Relaxed structures from a DFT study of SiMe3(OH) adsorbed on bare C54-TiSi2(001)

They can include metastable forms and reference structures, such as a clean host or a free molecule. Learned potentials proposed many of the starting structures, and made any amorphous part.

A slab (64 Si and 32 Ti atoms), relaxed in optB88-vdW with the first 48 atoms held:
96
Lattice="12.6778 0 0 -1.7814 12.6219 0 0 0 27.2808" pbc="T T F"
Si 5.014 0.257 5.052
Ti 2.265 0.789 5.052
Si 12.195 1.321 5.052
Si 9.545 1.835 5.052
Ti 6.797 2.366 5.052
Si 4.05 2.899 5.052
Si 1.398 3.412 5.052
Ti 11.329 3.945 5.052
Si 8.581 4.476 5.052
Si 5.93 4.99 5.052
Ti 3.183 5.522 5.052
Si 0.434 6.054 5.052
Si 10.462 6.568 5.052
Ti 7.714 7.1 5.052
Si 4.966 7.632 5.052
Si 2.316 8.146 5.052
Ti -0.433 8.677 5.052
Si 9.498 9.21 5.052
Si 6.847 9.723 5.052
Ti 4.099 10.256 5.052
Si 1.351 10.787 5.052
Si -1.299 11.3 5.052
Ti 8.631 11.833 5.052
Si 5.883 12.365 5.052
Ti 0 0 7.201
Si 9.93 0.532 7.201
Si 7.279 1.046 7.201
Ti 4.532 1.578 7.201
Si 1.783 2.11 7.201
Si 11.811 2.623 7.201
Ti 9.063 3.156 7.201
Si 6.315 3.688 7.201
Si 3.665 4.201 7.201
Ti 0.916 4.733 7.201
Si 10.847 5.265 7.201
Si 8.196 5.779 7.201
Ti 5.448 6.311 7.201
Si 2.701 6.843 7.201
Si 0.049 7.357 7.201
Ti 9.98 7.889 7.201
Si 7.231 8.421 7.201
Si 4.581 8.934 7.201
Ti 1.834 9.466 7.201
Si -0.914 9.999 7.201
Si 9.113 10.512 7.201
Ti 6.364 11.045 7.201
Si 3.617 11.576 7.201
Si 0.966 12.089 7.201
Si 0.932 1.025 9.339
Si 5.494 2.586 9.348
Ti 2.734 3.155 9.339
Si 0.095 3.643 9.328
Si 9.883 4.264 9.335
Si 4.526 5.256 9.331
Si 10.919 8.913 9.343
Ti 8.153 9.475 9.316
Si 9.945 11.607 9.346
Ti 6.346 0.004 9.358
Si 3.6 0.595 9.354
Ti 10.854 1.588 9.408
Si 8.164 2.093 9.399
Ti 7.26 4.735 9.447
Si 1.846 5.714 9.441
Si 9.018 6.923 9.382
Si 6.35 7.378 9.351
Ti 3.617 7.909 9.437
Si 0.895 8.401 9.378
Si 5.403 10.035 9.367
Si 2.729 10.557 9.353
Ti 0.027 11.032 9.405
Si 7.293 12.058 9.378
Ti 11.784 6.298 9.473
Si 11.266 3.776 11.234
Ti 5.167 3.961 11.43
Ti 10.41 10.285 11.442
Ti 2.181 11.94 11.446
Si 11.346 0.169 11.481
Ti 8.544 0.665 11.519
Si 5.865 1.385 11.491
Ti 0.651 2.318 11.48
Si 8.071 3.241 11.534
Ti 9.42 5.603 11.506
Si 6.672 6.249 11.498
Si 4.134 6.334 11.48
Ti 1.496 7.105 11.504
Ti 5.806 8.7 11.469
Si 3.102 9.503 11.526
Si 0.52 9.562 11.527
Si 7.709 10.659 11.539
Si 5.014 11.298 11.541
Si -0.588 12.419 11.478
Si 3.375 2.044 11.586
Si 11.024 7.816 11.555
Si 8.504 8.268 11.579
Si 2.403 4.34 11.674
Si -0.64 5.83 12.25
